Relaxed structures: P-3m1 Ta2C(10-10) on P63/mmc Co(10-11)

3 cells of Ta2C(10-10) on 4 of Co(10-11), with [0001] along [1-210]; the film is strained by −0.1% and −2.5% in the plane and +0.8% along its normal. The learned potential PET-MAD placed the film on the substrate, for up to three pairs of terminations. DFT then relaxed up to 6 Å on each side of the interface, with the rest of the substrate held and the rest of the film rigid, and the same atoms of each slab alone.

The strained slab of P-3m1 Ta2C(10-10) alone (15 C and 30 Ta atoms), relaxed in r2SCAN+rVV10:
45
Lattice="-4.9325 0 0 0 -9.0737 0 0 0 25.6" pbc="T T F"
Ta -1.46 -6.177 6.603
Ta -1.46 -3.152 6.603
Ta -1.46 -0.127 6.603
Ta -3.823 -7.688 7.443
Ta -3.823 -4.664 7.443
Ta -3.823 -1.639 7.443
C -0.2 -6.176 8.31
C -0.2 -3.152 8.31
C -0.2 -0.127 8.31
Ta -1.492 -7.689 9.218
Ta -1.492 -4.664 9.218
Ta -1.492 -1.639 9.218
Ta -3.942 -6.174 10.14
Ta -3.942 -3.149 10.14
Ta -3.942 -0.125 10.14
C -0.269 -7.688 11.044
C -0.269 -4.664 11.044
C -0.269 -1.639 11.044
Ta -1.537 -6.183 11.942
Ta -1.537 -3.158 11.942
Ta -1.537 -0.134 11.942
Ta -3.943 -7.67 12.842
Ta -3.943 -4.646 12.842
Ta -3.943 -1.621 12.842
C -0.276 -6.169 13.745
C -0.276 -3.144 13.745
C -0.276 -0.12 13.745
Ta -1.544 -7.684 14.65
Ta -1.544 -4.66 14.65
Ta -1.544 -1.635 14.65
Ta -3.953 -6.168 15.519
Ta -3.953 -3.143 15.519
Ta -3.953 -0.118 15.519
C -0.288 -7.682 16.462
C -0.288 -4.657 16.462
C -0.288 -1.633 16.462
Ta -1.528 -6.172 17.401
Ta -1.528 -3.148 17.401
Ta -1.528 -0.123 17.401
Ta -4.036 -7.68 18.265
Ta -4.036 -4.656 18.265
Ta -4.036 -1.631 18.265
C -0.225 -6.169 18.985
C -0.225 -3.145 18.985
C -0.225 -0.12 18.985

The interface (15 C, 56 Co and 30 Ta atoms), relaxed in r2SCAN+rVV10:
101
Lattice="-4.9325 0 0 0 -9.0737 0 0 0 38.4" pbc="T T F"
Co -3.699 -5.485 6.559
Co -1.233 -5.485 6.559
Co -2.466 -0.949 6.559
Co 0 -0.949 6.559
Co -2.466 -7.586 6.873
Co 0 -7.586 6.873
Co -3.699 -3.049 6.873
Co -1.233 -3.049 6.873
Co -3.699 -9.017 8.443
Co -1.233 -9.017 8.443
Co -2.466 -4.48 8.443
Co 0 -4.48 8.443
Co -3.699 -6.581 8.757
Co -1.233 -6.581 8.757
Co -2.466 -2.044 8.757
Co 0 -2.044 8.757
Co -2.466 -8.011 10.328
Co 0 -8.011 10.328
Co -3.699 -3.474 10.328
Co -1.233 -3.474 10.328
Co -2.466 -5.575 10.642
Co 0 -5.575 10.642
Co -3.699 -1.038 10.642
Co -1.233 -1.038 10.642
Co -3.699 -7.006 12.212
Co -1.233 -7.006 12.212
Co -2.466 -2.469 12.212
Co 0 -2.469 12.212
Co -3.699 -4.57 12.526
Co -1.233 -4.57 12.526
Co -2.466 -0.033 12.526
Co 0 -0.033 12.526
Co -4.92 -6.013 14.093
Co -2.447 -6.028 14.097
Co -3.691 -1.5 14.11
Co -1.231 -1.473 14.088
Co -3.675 -8.163 14.424
Co -1.201 -8.146 14.399
Co -4.913 -3.607 14.432
Co -2.424 -3.609 14.41
Co -3.637 -4.982 15.931
Co -2.445 -0.479 15.996
Co -0.006 -0.499 15.987
Co -1.2 -5.062 16.051
Co -4.894 -7.151 16.273
Co -2.355 -7.19 16.295
Co -3.611 -2.602 16.319
Co -1.214 -2.615 16.266
Co -4.865 -4.015 17.804
Co -3.743 -8.578 17.858
Co -1.193 -8.493 18.019
Co -3.566 -6.121 17.956
Co -2.286 -4.062 18.077
Co -0.11 -1.653 18.148
Co -2.395 -1.532 18.204
Co -0.909 -6.178 18.441
C -3.626 -2.843 18.841
C -2.582 -8.989 19.339
C -2.483 -5.684 19.401
Ta -3.796 -7.369 20.217
Ta -3.84 -4.358 20.312
Ta -3.824 -1.325 20.368
Ta -1.307 -8.901 21.03
Ta -1.306 -5.847 21.141
Ta -1.279 -2.83 21.239
C -2.544 -7.382 22.028
C -2.55 -4.345 22.072
C -2.526 -1.325 22.081
Ta -3.818 -8.885 22.962
Ta -3.821 -5.871 22.965
Ta -3.836 -2.845 22.976
Ta -1.336 -7.383 23.853
Ta -1.326 -4.356 23.895
Ta -1.324 -1.319 23.886
C -2.593 -8.891 24.781
C -2.593 -5.867 24.781
C -2.593 -2.842 24.781
Ta -3.855 -7.393 25.686
Ta -3.855 -4.369 25.686
Ta -3.855 -1.344 25.686
Ta -1.328 -8.881 26.586
Ta -1.328 -5.856 26.586
Ta -1.328 -2.832 26.586
C -2.597 -7.374 27.493
C -2.597 -4.349 27.493
C -2.597 -1.325 27.493
Ta -3.858 -8.89 28.365
Ta -3.858 -5.865 28.365
Ta -3.858 -2.841 28.365
Ta -1.372 -7.375 29.328
Ta -1.372 -4.351 29.328
Ta -1.372 -1.326 29.328
C -2.665 -8.886 30.195
C -2.665 -5.862 30.195
C -2.665 -2.837 30.195
Ta -3.951 -7.372 31.073
Ta -3.951 -4.347 31.073
Ta -3.951 -1.323 31.073
Ta -1.42 -8.888 31.916
Ta -1.42 -5.863 31.916
Ta -1.42 -2.838 31.916

The strained slab of P-3m1 Ta2C(10-10) alone (15 C and 30 Ta atoms), relaxed in r2SCAN+rVV10:
45
Lattice="-4.9325 0 0 0 -9.0737 0 0 0 25.6" pbc="T T F"
C -2.434 -8.997 6.595
C -2.434 -5.972 6.595
C -2.434 -2.948 6.595
Ta -3.58 -7.484 7.293
Ta -3.58 -4.46 7.293
Ta -3.58 -1.435 7.293
Ta -1.176 -8.996 8.201
Ta -1.176 -5.972 8.201
Ta -1.176 -2.947 8.201
C -2.412 -7.484 9.125
C -2.412 -4.46 9.125
C -2.412 -1.435 9.125
Ta -3.694 -8.997 10.038
Ta -3.694 -5.973 10.038
Ta -3.694 -2.948 10.038
Ta -1.199 -7.481 10.957
Ta -1.199 -4.457 10.956
Ta -1.199 -1.432 10.956
C -2.47 -8.995 11.852
C -2.47 -5.97 11.852
C -2.47 -2.946 11.852
Ta -3.732 -7.497 12.757
Ta -3.732 -4.472 12.757
Ta -3.732 -1.448 12.757
Ta -1.206 -8.984 13.657
Ta -1.206 -5.96 13.657
Ta -1.206 -2.935 13.657
C -2.474 -7.478 14.565
C -2.474 -4.453 14.565
C -2.474 -1.429 14.565
Ta -3.736 -8.994 15.437
Ta -3.736 -5.969 15.437
Ta -3.736 -2.944 15.437
Ta -1.249 -7.479 16.399
Ta -1.249 -4.454 16.399
Ta -1.249 -1.43 16.399
C -2.543 -8.99 17.266
C -2.543 -5.965 17.266
C -2.543 -2.941 17.266
Ta -3.829 -7.476 18.145
Ta -3.829 -4.451 18.145
Ta -3.829 -1.427 18.145
Ta -1.297 -8.991 18.987
Ta -1.297 -5.967 18.987
Ta -1.297 -2.942 18.987

The interface (15 C, 56 Co and 30 Ta atoms), relaxed in r2SCAN+rVV10:
101
Lattice="-4.9325 0 0 0 -9.0737 0 0 0 40.32" pbc="T T F"
Co -3.699 -5.485 7.215
Co -1.233 -5.485 7.215
Co -2.466 -0.949 7.215
Co 0 -0.949 7.215
Co -2.466 -7.586 7.529
Co 0 -7.586 7.529
Co -3.699 -3.049 7.529
Co -1.233 -3.049 7.529
Co -3.699 -9.017 9.099
Co -1.233 -9.017 9.099
Co -2.466 -4.48 9.099
Co 0 -4.48 9.099
Co -3.699 -6.581 9.413
Co -1.233 -6.581 9.413
Co -2.466 -2.044 9.413
Co 0 -2.044 9.413
Co -2.466 -8.011 10.983
Co 0 -8.011 10.983
Co -3.699 -3.474 10.983
Co -1.233 -3.474 10.983
Co -2.466 -5.575 11.297
Co 0 -5.575 11.297
Co -3.699 -1.038 11.297
Co -1.233 -1.038 11.297
Co -3.699 -7.006 12.868
Co -1.233 -7.006 12.868
Co -2.466 -2.469 12.868
Co 0 -2.469 12.868
Co -3.699 -4.57 13.182
Co -1.233 -4.57 13.182
Co -2.466 -0.033 13.182
Co 0 -0.033 13.182
Co -4.926 -6.073 14.718
Co -2.482 -6.033 14.736
Co -1.28 -1.46 14.778
Co -3.705 -1.44 14.753
Co -3.643 -8.156 15.084
Co -4.918 -3.587 15.053
Co -2.466 -3.619 15.056
Co -1.261 -8.128 15.152
Co -1.206 -5.03 16.488
Co -3.76 -5.104 16.617
Co -0.085 -0.537 16.583
Co -3.618 -2.602 16.85
Co -4.721 -7.334 16.981
Co -1.233 -2.607 16.979
Co -2.62 -0.41 16.978
Co -2.394 -7.06 17.125
Co -2.404 -4.329 18.346
Co -4.789 -3.818 18.495
Co -1.114 -8.546 18.564
Co -0.673 -6.009 18.58
Co -4.711 -1.441 18.702
Co -2.519 -2.076 19.026
Co -3.724 -8.485 19.775
Co -3.725 -5.575 19.93
Ta -1.238 -4.067 20.616
Ta -1.192 -7.07 20.69
Ta -1.165 -0.928 20.749
C -2.459 -2.516 21.397
C -2.508 -8.554 21.477
C -2.477 -5.557 21.49
Ta -3.741 -7.07 22.343
Ta -3.723 -4.012 22.304
Ta -3.707 -1.034 22.3
Ta -1.261 -5.547 23.342
Ta -1.234 -2.526 23.318
Ta -1.256 -8.57 23.361
C -2.547 -7.061 24.198
C -2.546 -4.037 24.177
C -2.541 -1.021 24.185
Ta -3.808 -8.585 25.082
Ta -3.807 -5.55 25.078
Ta -3.807 -2.53 25.072
Ta -1.32 -7.06 26.021
Ta -1.32 -4.035 26.021
Ta -1.32 -1.011 26.021
C -2.585 -8.583 26.925
C -2.585 -5.558 26.925
C -2.585 -2.534 26.925
Ta -3.847 -7.084 27.83
Ta -3.847 -4.06 27.83
Ta -3.847 -1.035 27.83
Ta -1.339 -8.587 28.762
Ta -1.339 -5.563 28.762
Ta -1.339 -2.538 28.762
C -2.592 -7.077 29.663
C -2.592 -4.052 29.663
C -2.592 -1.028 29.663
Ta -3.906 -8.592 30.476
Ta -3.906 -5.567 30.476
Ta -3.906 -2.543 30.476
Ta -1.429 -7.077 31.521
Ta -1.429 -4.052 31.521
Ta -1.429 -1.028 31.521
C -2.693 -8.589 32.42
C -2.693 -5.565 32.42
C -2.693 -2.54 32.42
Ta -3.953 -7.079 33.022
Ta -3.953 -4.054 33.022
Ta -3.953 -1.029 33.022

The strained slab of P-3m1 Ta2C(10-10) alone (15 C and 30 Ta atoms), relaxed in r2SCAN+rVV10:
45
Lattice="-4.9325 0 0 0 -9.0737 0 0 0 25.6" pbc="T T F"
Ta -1.083 -7.153 6.654
Ta -1.083 -4.128 6.654
Ta -1.083 -1.103 6.654
C -2.37 -8.665 7.276
C -2.37 -5.641 7.276
C -2.37 -2.616 7.276
Ta -3.609 -7.153 8.175
Ta -3.609 -4.129 8.175
Ta -3.609 -1.104 8.175
Ta -1.153 -8.665 9.223
Ta -1.153 -5.64 9.223
Ta -1.153 -2.615 9.223
C -2.46 -7.154 10.066
C -2.46 -4.129 10.066
C -2.46 -1.105 10.066
Ta -3.721 -8.668 10.944
Ta -3.721 -5.643 10.944
Ta -3.721 -2.619 10.944
Ta -1.228 -7.148 11.897
Ta -1.228 -4.123 11.897
Ta -1.228 -1.099 11.897
C -2.493 -8.671 12.801
C -2.493 -5.646 12.801
C -2.493 -2.622 12.801
Ta -3.754 -7.172 13.706
Ta -3.754 -4.148 13.706
Ta -3.754 -1.123 13.706
Ta -1.246 -8.675 14.638
Ta -1.246 -5.651 14.638
Ta -1.246 -2.626 14.638
C -2.499 -7.165 15.539
C -2.499 -4.14 15.539
C -2.499 -1.116 15.539
Ta -3.814 -8.68 16.352
Ta -3.814 -5.655 16.352
Ta -3.814 -2.631 16.352
Ta -1.336 -7.165 17.397
Ta -1.336 -4.14 17.397
Ta -1.336 -1.116 17.397
C -2.601 -8.677 18.297
C -2.601 -5.653 18.297
C -2.601 -2.628 18.297
Ta -3.861 -7.167 18.898
Ta -3.861 -4.142 18.898
Ta -3.861 -1.117 18.898
